Relaxed crystal structures

Sr12Co5SnSi12O42 (P1), relaxed in r2SCAN+U:
{"group": "P1", "cell": {"a": 9.557, "b": 9.679, "c": 12.558, "alpha": 109.67, "beta": 70.81, "gamma": 107.97}, "sites": [["Sr", "1a", 0.6636, 0.168, 0.0022], ["Sr", "1a", 0.9278, 0.5604, 0.9007], ["Sr", "1a", 0.649, 0.4903, 0.68], ["Sr", "1a", 0.3914, 0.0972, 0.7825], ["Sr", "1a", 0.312, 0.4863, 0.3492], ["Sr", "1a", 0.6025, 0.8699, 0.2334], ["Sr", "1a", 0.3266, 0.8208, 0.0216], ["Sr", "1a", 0.0464, 0.4365, 0.1194], ["Sr", "1a", 0.9735, 0.8341, 0.6775], ["Sr", "1a", 0.2686, 0.215, 0.5644], ["Sr", "1a", 0.9812, 0.1559, 0.3513], ["Sr", "1a", 0.704, 0.7613, 0.4572], ["Sn", "1a", 0.0327, -0.0373, -0.0398], ["Co", "1a", 0.4819, 0.4884, 0.0134], ["Co", "1a", 0.654, 0.3183, 0.3406], ["Co", "1a", 0.1529, 0.8243, 0.354], ["Co", "1a", 0.3193, 0.6494, 0.6855], ["Co", "1a", 0.8149, 0.1658, 0.6756], ["Si", "1a", 0.6987, 0.5019, 0.1629], ["Si", "1a", 0.0112, 0.4642, 0.6207], ["Si", "1a", 0.3033, 0.4297, 0.8347], ["Si", "1a", 0.5937, 0.8851, 0.7773], ["Si", "1a", 0.3607, 0.8283, 0.5008], ["Si", "1a", 0.6856, 0.7893, 0.9539], ["Si", "1a", 0.9777, 0.7748, 0.1757], ["Si", "1a", 0.2605, 0.2186, 0.0997], ["Si", "1a", 0.0069, 0.1921, 0.8215], ["Si", "1a", 0.347, 0.1259, 0.2847], ["Si", "1a", 0.6366, 0.1062, 0.4917], ["Si", "1a", 0.9189, 0.5523, 0.4385], ["O", "1a", 0.6096, 0.8846, 0.9066], ["O", "1a", 0.1938, 0.2527, 0.8146], ["O", "1a", 0.9224, 0.3198, 0.9124], ["O", "1a", 0.7757, 0.6815, 0.8432], ["O", "1a", 0.5349, 0.2113, 0.5954], ["O", "1a", 0.3756, 0.1281, 0.9964], ["O", "1a", 0.4112, 0.8329, 0.7909], ["O", "1a", 0.7339, 0.36, 0.1853], ["O", "1a", 0.0992, 0.6011, 0.7095], ["O", "1a", 0.3573, 0.4702, 0.7086], ["O", "1a", 0.4525, 0.4019, 0.8537], ["O", "1a", 0.8576, 0.3831, 0.7022], ["O", "1a", 0.6484, 0.439, 0.0406], ["O", "1a", 0.6421, 0.0638, 0.7816], ["O", "1a", 0.2558, 0.1948, 0.2267], ["O", "1a", 0.8723, 0.607, 0.1266], ["O", "1a", 0.5939, 0.601, 0.2699], ["O", "1a", 0.4547, 0.0225, 0.1853], ["O", "1a", 0.2159, 0.5445, 0.941], ["O", "1a", 0.0182, 0.4465, 0.3327], ["O", "1a", 0.0817, 0.1634, 0.0911], ["O", "1a", 0.3951, 0.6914, 0.5297], ["O", "1a", 0.7935, 0.9038, 0.0402], ["O", "1a", 0.0581, 0.8354, 0.0599], ["O", "1a", 0.1156, 0.7319, 0.1988], ["O", "1a", 0.5359, 0.71, 0.0402], ["O", "1a", 0.3119, 0.7577, 0.3774], ["O", "1a", 0.3011, 0.401, 0.1232], ["O", "1a", 0.9381, 0.5527, 0.5656], ["O", "1a", 0.5347, 0.9312, 0.4596], ["O", "1a", 0.2572, 0.9325, 0.6047], ["O", "1a", 0.1132, 0.359, 0.516], ["O", "1a", 0.8739, 0.8759, 0.2811], ["O", "1a", 0.6931, 0.7812, 0.6703], ["O", "1a", 0.7353, 0.5003, 0.4527], ["O", "1a", -0.0731, 0.0436, 0.8682], ["O", "1a", 0.431, 0.2767, 0.3677], ["O", "1a", 0.7017, 0.1476, 0.366], ["O", "1a", 0.7795, 0.0804, 0.5202], ["O", "1a", 0.2058, 0.0431, 0.374], ["O", "1a", 0.0058, 0.1376, 0.6839], ["O", "1a", 0.9622, 0.7332, 0.4508]]}

Sr12Co6Si11O39(CO3) (P1), relaxed in r2SCAN+U:
{"group": "P1", "cell": {"a": 9.544, "b": 9.547, "c": 12.423, "alpha": 108.39, "beta": 71.64, "gamma": 106.4}, "sites": [["Sr", "1a", 0.6636, 0.168, 0.0022], ["Sr", "1a", 0.9514, 0.5668, 0.8992], ["Sr", "1a", 0.6673, 0.5114, 0.6762], ["Sr", "1a", 0.3912, 0.1169, 0.7796], ["Sr", "1a", 0.3173, 0.5045, 0.3446], ["Sr", "1a", 0.6201, 0.8979, 0.2221], ["Sr", "1a", 0.3293, 0.8475, 0.0089], ["Sr", "1a", 0.0524, 0.4587, 0.1141], ["Sr", "1a", 1.0009, 0.843, 0.6735], ["Sr", "1a", 0.2801, 0.2267, 0.5599], ["Sr", "1a", 0.9975, 0.1715, 0.337], ["Sr", "1a", 0.7327, 0.7859, 0.4439], ["Co", "1a", 0.0007, 0.0108, 0.0051], ["Co", "1a", 0.494, 0.512, 0.0127], ["Co", "1a", 0.6608, 0.3479, 0.3431], ["Co", "1a", 0.17, 0.8416, 0.3381], ["Co", "1a", 0.3362, 0.673, 0.6689], ["Co", "1a", 0.835, 0.1756, 0.6718], ["C", "1a", 0.6562, 0.472, 0.1605], ["Si", "1a", 0.0278, 0.4796, 0.6182], ["Si", "1a", 0.3259, 0.4628, 0.822], ["Si", "1a", 0.6039, 0.9043, 0.7614], ["Si", "1a", 0.3855, 0.8499, 0.4834], ["Si", "1a", 0.6959, 0.812, 0.9469], ["Si", "1a", 0.9879, 0.788, 0.1502], ["Si", "1a", 0.2655, 0.2409, 0.0982], ["Si", "1a", 0.0486, 0.1865, 0.82], ["Si", "1a", 0.3613, 0.1472, 0.2824], ["Si", "1a", 0.6571, 0.1288, 0.4856], ["Si", "1a", 0.9365, 0.5717, 0.4323], ["O", "1a", 0.6084, 0.8881, 0.8899], ["O", "1a", 0.2217, 0.2904, 0.7868], ["O", "1a", 0.9398, 0.2852, 0.9232], ["O", "1a", 0.8003, 0.7081, 0.845], ["O", "1a", 0.5543, 0.2322, 0.5902], ["O", "1a", 0.3705, 0.1396, 0.993], ["O", "1a", 0.4239, 0.8598, 0.7696], ["O", "1a", 0.7145, 0.3772, 0.1812], ["O", "1a", 0.115, 0.6242, 0.7012], ["O", "1a", 0.3931, 0.5069, 0.6962], ["O", "1a", 0.4678, 0.4312, 0.8517], ["O", "1a", 0.8841, 0.3967, 0.7045], ["O", "1a", 0.6457, 0.4414, 0.0529], ["O", "1a", 0.6521, 0.0866, 0.7766], ["O", "1a", 0.2768, 0.2268, 0.2256], ["O", "1a", 0.8997, 0.6188, 0.1096], ["O", "1a", 0.5985, 0.5745, 0.2418], ["O", "1a", 0.4687, 0.0461, 0.1799], ["O", "1a", 0.2252, 0.5695, 0.9248], ["O", "1a", 0.037, 0.4663, 0.3277], ["O", "1a", 0.0844, 0.1952, 0.11], ["O", "1a", 0.4189, 0.7071, 0.5101], ["O", "1a", 0.7789, 0.9603, 0.0303], ["O", "1a", 0.0613, 0.8484, 0.0292], ["O", "1a", 0.1376, 0.7725, 0.1824], ["O", "1a", 0.5555, 0.7295, 0.0359], ["O", "1a", 0.3418, 0.7829, 0.3574], ["O", "1a", 0.3107, 0.4227, 0.1126], ["O", "1a", 0.9452, 0.5612, 0.561], ["O", "1a", 0.558, 0.9541, 0.4481], ["O", "1a", 0.2786, 0.9503, 0.5869], ["O", "1a", 0.1309, 0.3752, 0.5145], ["O", "1a", 0.8837, 0.8952, 0.2553], ["O", "1a", 0.7102, 0.804, 0.6573], ["O", "1a", 0.7554, 0.5276, 0.4429], ["O", "1a", 0.0813, 0.0435, 0.8463], ["O", "1a", 0.4419, 0.2925, 0.3697], ["O", "1a", 0.7213, 0.177, 0.3611], ["O", "1a", 0.8002, 0.0979, 0.5134], ["O", "1a", 0.2192, 0.0626, 0.3688], ["O", "1a", 0.0061, 0.1208, 0.6934], ["O", "1a", 0.9869, 0.7525, 0.443]]}

Sr12Co6GeSi11O42 (P1), relaxed in r2SCAN+U:
{"group": "P1", "cell": {"a": 9.572, "b": 9.568, "c": 12.5, "alpha": 108.48, "beta": 71.55, "gamma": 107}, "sites": [["Sr", "1a", 0.6636, 0.168, 0.0022], ["Sr", "1a", 0.9466, 0.5555, 0.8881], ["Sr", "1a", 0.6638, 0.5064, 0.6708], ["Sr", "1a", 0.3898, 0.1126, 0.7775], ["Sr", "1a", 0.3227, 0.5059, 0.3409], ["Sr", "1a", 0.6118, 0.8923, 0.2236], ["Sr", "1a", 0.3316, 0.8404, 0.0043], ["Sr", "1a", 0.0577, 0.4453, 0.1098], ["Sr", "1a", 0.9958, 0.8379, 0.6713], ["Sr", "1a", 0.2786, 0.223, 0.5559], ["Sr", "1a", 0.9972, 0.1717, 0.3374], ["Sr", "1a", 0.7222, 0.7805, 0.4455], ["Co", "1a", -0.0008, 0.0047, 0.0022], ["Co", "1a", 0.4964, 0.5029, 0.0001], ["Co", "1a", 0.6646, 0.3344, 0.3377], ["Co", "1a", 0.1645, 0.8383, 0.3364], ["Co", "1a", 0.3307, 0.6702, 0.6696], ["Co", "1a", 0.8317, 0.1697, 0.6694], ["Ge", "1a", 0.7069, 0.5119, 0.1523], ["Si", "1a", 0.0255, 0.4751, 0.6121], ["Si", "1a", 0.3217, 0.4563, 0.8158], ["Si", "1a", 0.6007, 0.8996, 0.7617], ["Si", "1a", 0.3777, 0.848, 0.4851], ["Si", "1a", 0.6941, 0.8081, 0.9459], ["Si", "1a", 0.9921, 0.7918, 0.1496], ["Si", "1a", 0.2684, 0.2346, 0.0951], ["Si", "1a", 0.0458, 0.1799, 0.8167], ["Si", "1a", 0.3597, 0.143, 0.2795], ["Si", "1a", 0.6554, 0.1225, 0.4848], ["Si", "1a", 0.934, 0.5683, 0.428], ["O", "1a", 0.6112, 0.8884, 0.8892], ["O", "1a", 0.2192, 0.2825, 0.7808], ["O", "1a", 0.9413, 0.2815, 0.9197], ["O", "1a", 0.7979, 0.7051, 0.8435], ["O", "1a", 0.5548, 0.2284, 0.5873], ["O", "1a", 0.3705, 0.1317, 0.991], ["O", "1a", 0.4194, 0.8535, 0.7734], ["O", "1a", 0.7465, 0.3593, 0.1781], ["O", "1a", 0.1099, 0.6193, 0.6977], ["O", "1a", 0.3873, 0.5009, 0.6909], ["O", "1a", 0.4641, 0.425, 0.8429], ["O", "1a", 0.8816, 0.3905, 0.6975], ["O", "1a", 0.6654, 0.4401, 0.0156], ["O", "1a", 0.6484, 0.081, 0.7732], ["O", "1a", 0.2786, 0.2253, 0.2232], ["O", "1a", 0.8949, 0.6166, 0.1105], ["O", "1a", 0.5986, 0.6246, 0.2628], ["O", "1a", 0.4628, 0.0388, 0.1776], ["O", "1a", 0.2214, 0.5616, 0.9192], ["O", "1a", 0.0373, 0.4663, 0.3242], ["O", "1a", 0.0871, 0.1878, 0.1067], ["O", "1a", 0.4072, 0.7053, 0.5131], ["O", "1a", 0.7781, 0.9532, 0.0311], ["O", "1a", 0.0585, 0.839, 0.0256], ["O", "1a", 0.1346, 0.7626, 0.1782], ["O", "1a", 0.5508, 0.7241, 0.0322], ["O", "1a", 0.3316, 0.7825, 0.3608], ["O", "1a", 0.3156, 0.4161, 0.1064], ["O", "1a", 0.9439, 0.5571, 0.5557], ["O", "1a", 0.5518, 0.9495, 0.4494], ["O", "1a", 0.274, 0.9504, 0.5883], ["O", "1a", 0.1292, 0.3717, 0.51], ["O", "1a", 0.8878, 0.8937, 0.2528], ["O", "1a", 0.7029, 0.7968, 0.6576], ["O", "1a", 0.7529, 0.521, 0.4387], ["O", "1a", 0.0769, 0.0379, 0.8447], ["O", "1a", 0.4441, 0.2869, 0.3654], ["O", "1a", 0.722, 0.1668, 0.3598], ["O", "1a", 0.7974, 0.0905, 0.5121], ["O", "1a", 0.215, 0.0594, 0.3653], ["O", "1a", 0, 0.1135, 0.6922], ["O", "1a", 0.9809, 0.7498, 0.4401]]}

Sr12HgCo5Si12O42 (P1), relaxed in r2SCAN+U:
{"group": "P1", "cell": {"a": 9.598, "b": 9.6, "c": 12.558, "alpha": 108.75, "beta": 71.27, "gamma": 106.86}, "sites": [["Sr", "1a", 0.6636, 0.168, 0.0022], ["Sr", "1a", 0.9467, 0.5542, 0.8913], ["Sr", "1a", 0.6677, 0.5065, 0.6706], ["Sr", "1a", 0.3935, 0.1162, 0.7757], ["Sr", "1a", 0.3317, 0.5073, 0.3399], ["Sr", "1a", 0.6105, 0.8847, 0.2223], ["Sr", "1a", 0.3314, 0.8362, 0.0085], ["Sr", "1a", 0.0652, 0.448, 0.1125], ["Sr", "1a", 0.9986, 0.8406, 0.6665], ["Sr", "1a", 0.2818, 0.2228, 0.5544], ["Sr", "1a", 1.003, 0.1727, 0.339], ["Sr", "1a", 0.7256, 0.7783, 0.4436], ["Hg", "1a", 0.0026, 0.002, 0.0004], ["Co", "1a", 0.5045, 0.4993, -0.0009], ["Co", "1a", 0.6704, 0.3345, 0.3362], ["Co", "1a", 0.1687, 0.8384, 0.3389], ["Co", "1a", 0.3332, 0.672, 0.6686], ["Co", "1a", 0.8317, 0.1716, 0.6687], ["Si", "1a", 0.7125, 0.5083, 0.1519], ["Si", "1a", 0.0288, 0.4768, 0.6136], ["Si", "1a", 0.3269, 0.4594, 0.817], ["Si", "1a", 0.6012, 0.9009, 0.7596], ["Si", "1a", 0.3829, 0.8489, 0.4827], ["Si", "1a", 0.6855, 0.8046, 0.9446], ["Si", "1a", 0.9902, 0.7802, 0.1545], ["Si", "1a", 0.2771, 0.2406, 0.1001], ["Si", "1a", 0.0518, 0.1844, 0.8098], ["Si", "1a", 0.364, 0.1404, 0.2807], ["Si", "1a", 0.6596, 0.1223, 0.4829], ["Si", "1a", 0.939, 0.5689, 0.4293], ["O", "1a", 0.6038, 0.8825, 0.8864], ["O", "1a", 0.223, 0.2894, 0.7756], ["O", "1a", 0.945, 0.2789, 0.9173], ["O", "1a", 0.7961, 0.7054, 0.8456], ["O", "1a", 0.5586, 0.228, 0.5864], ["O", "1a", 0.372, 0.1337, 0.9929], ["O", "1a", 0.4218, 0.859, 0.7674], ["O", "1a", 0.7368, 0.3625, 0.178], ["O", "1a", 0.1122, 0.6197, 0.6999], ["O", "1a", 0.3964, 0.5116, 0.6959], ["O", "1a", 0.4661, 0.4211, 0.8432], ["O", "1a", 0.8839, 0.3925, 0.6981], ["O", "1a", 0.6733, 0.4482, 0.0253], ["O", "1a", 0.6521, 0.0827, 0.7751], ["O", "1a", 0.2913, 0.2308, 0.2257], ["O", "1a", 0.8877, 0.6074, 0.1217], ["O", "1a", 0.6086, 0.6121, 0.2542], ["O", "1a", 0.4612, 0.0315, 0.1778], ["O", "1a", 0.2248, 0.5601, 0.9233], ["O", "1a", 0.0444, 0.4686, 0.3258], ["O", "1a", 0.0945, 0.2018, 0.1215], ["O", "1a", 0.4109, 0.7068, 0.5117], ["O", "1a", 0.7576, 0.9528, 0.0339], ["O", "1a", 0.0588, 0.8126, 0.0258], ["O", "1a", 0.1325, 0.7526, 0.1833], ["O", "1a", 0.5435, 0.7187, 0.0295], ["O", "1a", 0.3394, 0.7823, 0.3577], ["O", "1a", 0.325, 0.4203, 0.109], ["O", "1a", 0.9479, 0.5587, 0.5571], ["O", "1a", 0.5569, 0.9494, 0.4472], ["O", "1a", 0.277, 0.9518, 0.583], ["O", "1a", 0.1337, 0.374, 0.5113], ["O", "1a", 0.8906, 0.8906, 0.2533], ["O", "1a", 0.7064, 0.7998, 0.656], ["O", "1a", 0.7588, 0.5203, 0.4383], ["O", "1a", 0.0931, 0.0412, 0.8276], ["O", "1a", 0.45, 0.2787, 0.3679], ["O", "1a", 0.7279, 0.1674, 0.3589], ["O", "1a", 0.8001, 0.0902, 0.5113], ["O", "1a", 0.2152, 0.0586, 0.3643], ["O", "1a", 0.0042, 0.1189, 0.6868], ["O", "1a", 0.9845, 0.7503, 0.4422]]}

Sr12HgCo5Si12O42 (P1), relaxed in r2SCANh:
{"group": "P1", "cell": {"a": 9.575, "b": 9.578, "c": 12.528, "alpha": 108.73, "beta": 71.3, "gamma": 106.88}, "sites": [["Sr", "1a", 0.6636, 0.168, 0.0022], ["Sr", "1a", 0.9469, 0.5541, 0.8912], ["Sr", "1a", 0.668, 0.5068, 0.6706], ["Sr", "1a", 0.3939, 0.1164, 0.7755], ["Sr", "1a", 0.3318, 0.5076, 0.3398], ["Sr", "1a", 0.6108, 0.8847, 0.222], ["Sr", "1a", 0.3315, 0.8361, 0.0087], ["Sr", "1a", 0.0659, 0.4481, 0.1124], ["Sr", "1a", 0.9988, 0.841, 0.6664], ["Sr", "1a", 0.2819, 0.2227, 0.5542], ["Sr", "1a", 1.0033, 0.1728, 0.339], ["Sr", "1a", 0.7259, 0.7784, 0.4435], ["Hg", "1a", 0.003, 0.0019, 0.0001], ["Co", "1a", 0.5049, 0.4993, -0.0011], ["Co", "1a", 0.6707, 0.3346, 0.3363], ["Co", "1a", 0.1688, 0.8386, 0.3389], ["Co", "1a", 0.3334, 0.6721, 0.6684], ["Co", "1a", 0.8317, 0.1718, 0.6687], ["Si", "1a", 0.7123, 0.5084, 0.1522], ["Si", "1a", 0.0293, 0.4767, 0.6133], ["Si", "1a", 0.327, 0.4599, 0.8172], ["Si", "1a", 0.6016, 0.9008, 0.7592], ["Si", "1a", 0.3829, 0.8494, 0.4827], ["Si", "1a", 0.6858, 0.8045, 0.9443], ["Si", "1a", 0.99, 0.7801, 0.1547], ["Si", "1a", 0.2776, 0.2404, 0.0999], ["Si", "1a", 0.0519, 0.1849, 0.8099], ["Si", "1a", 0.3645, 0.1401, 0.2805], ["Si", "1a", 0.6596, 0.1227, 0.4832], ["Si", "1a", 0.9396, 0.569, 0.429], ["O", "1a", 0.6037, 0.8819, 0.886], ["O", "1a", 0.2229, 0.2902, 0.7756], ["O", "1a", 0.9453, 0.2793, 0.9176], ["O", "1a", 0.7966, 0.7057, 0.8452], ["O", "1a", 0.5587, 0.2282, 0.5866], ["O", "1a", 0.3721, 0.1334, 0.9929], ["O", "1a", 0.4225, 0.8589, 0.7662], ["O", "1a", 0.7355, 0.3625, 0.1787], ["O", "1a", 0.1132, 0.6191, 0.6995], ["O", "1a", 0.3967, 0.513, 0.6966], ["O", "1a", 0.466, 0.4217, 0.8437], ["O", "1a", 0.8846, 0.3921, 0.6976], ["O", "1a", 0.673, 0.4488, 0.0257], ["O", "1a", 0.6529, 0.0825, 0.7746], ["O", "1a", 0.2922, 0.2309, 0.2255], ["O", "1a", 0.8875, 0.6073, 0.1224], ["O", "1a", 0.6087, 0.6125, 0.2543], ["O", "1a", 0.4614, 0.0313, 0.1775], ["O", "1a", 0.2248, 0.5602, 0.9236], ["O", "1a", 0.045, 0.4687, 0.3257], ["O", "1a", 0.0952, 0.2013, 0.1211], ["O", "1a", 0.4103, 0.7073, 0.512], ["O", "1a", 0.7583, 0.9526, 0.0332], ["O", "1a", 0.0583, 0.8127, 0.0262], ["O", "1a", 0.1324, 0.7532, 0.1839], ["O", "1a", 0.5442, 0.718, 0.029], ["O", "1a", 0.339, 0.7829, 0.358], ["O", "1a", 0.3259, 0.42, 0.1083], ["O", "1a", 0.9486, 0.5588, 0.5568], ["O", "1a", 0.5568, 0.9499, 0.4474], ["O", "1a", 0.2771, 0.9523, 0.5829], ["O", "1a", 0.1339, 0.3739, 0.511], ["O", "1a", 0.8905, 0.8906, 0.2533], ["O", "1a", 0.707, 0.7999, 0.6558], ["O", "1a", 0.7596, 0.52, 0.4376], ["O", "1a", 0.0931, 0.042, 0.8279], ["O", "1a", 0.4509, 0.2777, 0.3677], ["O", "1a", 0.728, 0.1684, 0.3594], ["O", "1a", 0.8, 0.0907, 0.5119], ["O", "1a", 0.2157, 0.0581, 0.3638], ["O", "1a", 0.0037, 0.1196, 0.6872], ["O", "1a", 0.9853, 0.7501, 0.4416]]}

Sr2CoSi2O7 (P-421m), relaxed in r2SCANh:
{"group": "P-42_1m", "cell": {"a": 8.011, "c": 5.159}, "sites": [["Sr", "4e", 0.1658, 0.6658, 0.4931], ["Co", "2a", 0, 0, 0], ["Si", "4e", 0.3617, 0.8617, 0.0542], ["O", "2c", 0, 0.5, 0.8387], ["O", "4e", 0.3604, 0.8604, 0.7447], ["O", "8f", 0.0796, 0.1914, 0.8005]]}

BaSr11Co6Si12O42 (P1), relaxed in r2SCAN+U:
{"group": "P1", "cell": {"a": 9.566, "b": 9.591, "c": 12.483, "alpha": 108.26, "beta": 71.59, "gamma": 106.77}, "sites": [["Ba", "1a", 0.6614, 0.1693, 0.004], ["Sr", "1a", 0.9491, 0.5546, 0.8878], ["Sr", "1a", 0.6666, 0.5016, 0.6683], ["Sr", "1a", 0.3896, 0.1049, 0.7728], ["Sr", "1a", 0.3297, 0.5015, 0.3355], ["Sr", "1a", 0.6119, 0.8847, 0.2206], ["Sr", "1a", 0.3324, 0.8335, 0.0007], ["Sr", "1a", 0.0585, 0.4474, 0.11], ["Sr", "1a", 0.9964, 0.8361, 0.6695], ["Sr", "1a", 0.2808, 0.2212, 0.5539], ["Sr", "1a", 0.9967, 0.1719, 0.3363], ["Sr", "1a", 0.725, 0.7766, 0.4412], ["Co", "1a", -0.0001, 0.0013, 0.0008], ["Co", "1a", 0.4976, 0.5, 0.0006], ["Co", "1a", 0.6651, 0.3358, 0.3361], ["Co", "1a", 0.1665, 0.8359, 0.3346], ["Co", "1a", 0.3333, 0.6642, 0.6657], ["Co", "1a", 0.8334, 0.167, 0.6656], ["Si", "1a", 0.7162, 0.5205, 0.1521], ["Si", "1a", 0.0286, 0.4731, 0.611], ["Si", "1a", 0.3256, 0.4519, 0.8144], ["Si", "1a", 0.6022, 0.8924, 0.7559], ["Si", "1a", 0.3796, 0.8429, 0.4819], ["Si", "1a", 0.6938, 0.7995, 0.942], ["Si", "1a", 0.993, 0.7916, 0.149], ["Si", "1a", 0.2635, 0.2295, 0.0928], ["Si", "1a", 0.0497, 0.1802, 0.8147], ["Si", "1a", 0.357, 0.1372, 0.2785], ["Si", "1a", 0.6546, 0.1193, 0.4811], ["Si", "1a", 0.9363, 0.5656, 0.427], ["O", "1a", 0.613, 0.8785, 0.8825], ["O", "1a", 0.2244, 0.2785, 0.7776], ["O", "1a", 0.9508, 0.2874, 0.9174], ["O", "1a", 0.7977, 0.6964, 0.8404], ["O", "1a", 0.5532, 0.224, 0.584], ["O", "1a", 0.3612, 0.1247, 0.9868], ["O", "1a", 0.4207, 0.8474, 0.7689], ["O", "1a", 0.7487, 0.3812, 0.1824], ["O", "1a", 0.1124, 0.6158, 0.6971], ["O", "1a", 0.3912, 0.4977, 0.6897], ["O", "1a", 0.4675, 0.4203, 0.8424], ["O", "1a", 0.8844, 0.3874, 0.6957], ["O", "1a", 0.6704, 0.4569, 0.0278], ["O", "1a", 0.6488, 0.0727, 0.7654], ["O", "1a", 0.2773, 0.2181, 0.2195], ["O", "1a", 0.8898, 0.6197, 0.1141], ["O", "1a", 0.6102, 0.6205, 0.2551], ["O", "1a", 0.4577, 0.0291, 0.1787], ["O", "1a", 0.2246, 0.5569, 0.9177], ["O", "1a", 0.0396, 0.4636, 0.3231], ["O", "1a", 0.0818, 0.1864, 0.1066], ["O", "1a", 0.4108, 0.7005, 0.509], ["O", "1a", 0.7789, 0.9413, 0.0279], ["O", "1a", 0.0597, 0.8354, 0.0236], ["O", "1a", 0.1345, 0.7585, 0.1766], ["O", "1a", 0.5476, 0.7195, 0.0289], ["O", "1a", 0.3341, 0.7777, 0.3573], ["O", "1a", 0.3147, 0.4102, 0.104], ["O", "1a", 0.9476, 0.5562, 0.555], ["O", "1a", 0.5529, 0.9459, 0.4467], ["O", "1a", 0.2744, 0.9436, 0.5852], ["O", "1a", 0.1331, 0.3709, 0.5086], ["O", "1a", 0.8915, 0.896, 0.2518], ["O", "1a", 0.7056, 0.791, 0.6521], ["O", "1a", 0.7549, 0.5175, 0.4391], ["O", "1a", 0.0758, 0.0366, 0.8436], ["O", "1a", 0.4443, 0.2821, 0.361], ["O", "1a", 0.7195, 0.1644, 0.3561], ["O", "1a", 0.798, 0.09, 0.5088], ["O", "1a", 0.2127, 0.0568, 0.3661], ["O", "1a", 0.0021, 0.1138, 0.6909], ["O", "1a", 0.9826, 0.746, 0.4373]]}

Sr12ZnCo5Si12O42 (P1), relaxed in r2SCAN+U:
{"group": "P1", "cell": {"a": 9.548, "b": 9.548, "c": 12.476, "alpha": 108.49, "beta": 71.51, "gamma": 107.02}, "sites": [["Sr", "1a", 0.6636, 0.168, 0.0022], ["Sr", "1a", 0.9471, 0.5525, 0.8868], ["Sr", "1a", 0.6653, 0.5027, 0.6688], ["Sr", "1a", 0.3909, 0.1084, 0.7748], ["Sr", "1a", 0.3301, 0.5006, 0.3351], ["Sr", "1a", 0.6141, 0.8863, 0.2205], ["Sr", "1a", 0.3324, 0.8363, 0.0018], ["Sr", "1a", 0.057, 0.442, 0.1079], ["Sr", "1a", 0.9968, 0.8339, 0.669], ["Sr", "1a", 0.2803, 0.2191, 0.5539], ["Sr", "1a", 0.9983, 0.1693, 0.3354], ["Sr", "1a", 0.7242, 0.7754, 0.4414], ["Zn", "1a", 0, -0.0004, -0.0002], ["Co", "1a", 0.4997, 0.4999, 0.0001], ["Co", "1a", 0.6664, 0.333, 0.333], ["Co", "1a", 0.1666, 0.8327, 0.3328], ["Co", "1a", 0.3335, 0.666, 0.6665], ["Co", "1a", 0.8337, 0.166, 0.6665], ["Si", "1a", 0.7135, 0.5102, 0.1481], ["Si", "1a", 0.0279, 0.4716, 0.6101], ["Si", "1a", 0.3231, 0.4526, 0.8149], ["Si", "1a", 0.6027, 0.8972, 0.7594], ["Si", "1a", 0.3799, 0.8427, 0.4816], ["Si", "1a", 0.6957, 0.8055, 0.9437], ["Si", "1a", 0.9899, 0.7872, 0.1478], ["Si", "1a", 0.2683, 0.2298, 0.092], ["Si", "1a", 0.0463, 0.1759, 0.8157], ["Si", "1a", 0.3609, 0.1385, 0.2768], ["Si", "1a", 0.6564, 0.1196, 0.4816], ["Si", "1a", 0.9355, 0.5638, 0.4258], ["O", "1a", 0.6139, 0.8876, 0.8873], ["O", "1a", 0.2205, 0.2783, 0.7799], ["O", "1a", 0.9417, 0.2784, 0.9183], ["O", "1a", 0.7985, 0.701, 0.8411], ["O", "1a", 0.5546, 0.2243, 0.5849], ["O", "1a", 0.3721, 0.1277, 0.9881], ["O", "1a", 0.4208, 0.8496, 0.7713], ["O", "1a", 0.7453, 0.368, 0.1758], ["O", "1a", 0.1122, 0.6162, 0.6959], ["O", "1a", 0.3889, 0.497, 0.6896], ["O", "1a", 0.4659, 0.4221, 0.8426], ["O", "1a", 0.8833, 0.3873, 0.696], ["O", "1a", 0.6679, 0.4434, 0.0233], ["O", "1a", 0.6495, 0.0789, 0.7707], ["O", "1a", 0.2785, 0.2194, 0.2201], ["O", "1a", 0.8873, 0.6131, 0.112], ["O", "1a", 0.6086, 0.6117, 0.2514], ["O", "1a", 0.4653, 0.0351, 0.1747], ["O", "1a", 0.2214, 0.5578, 0.918], ["O", "1a", 0.038, 0.4609, 0.3214], ["O", "1a", 0.0866, 0.1822, 0.1031], ["O", "1a", 0.4113, 0.7002, 0.509], ["O", "1a", 0.7806, 0.9499, 0.0294], ["O", "1a", 0.0561, 0.833, 0.023], ["O", "1a", 0.1325, 0.7558, 0.1752], ["O", "1a", 0.5509, 0.7214, 0.0296], ["O", "1a", 0.3346, 0.7766, 0.3566], ["O", "1a", 0.3153, 0.4116, 0.1038], ["O", "1a", 0.9461, 0.5533, 0.5536], ["O", "1a", 0.5538, 0.9456, 0.4459], ["O", "1a", 0.2751, 0.9444, 0.5851], ["O", "1a", 0.1316, 0.3677, 0.5079], ["O", "1a", 0.888, 0.8913, 0.2517], ["O", "1a", 0.7052, 0.7943, 0.655], ["O", "1a", 0.7537, 0.5167, 0.4376], ["O", "1a", 0.0769, 0.0333, 0.8437], ["O", "1a", 0.4451, 0.2836, 0.3625], ["O", "1a", 0.7224, 0.1647, 0.3566], ["O", "1a", 0.799, 0.0884, 0.5092], ["O", "1a", 0.2168, 0.0541, 0.3628], ["O", "1a", 0.0015, 0.1095, 0.6905], ["O", "1a", 0.9828, 0.7455, 0.4373]]}
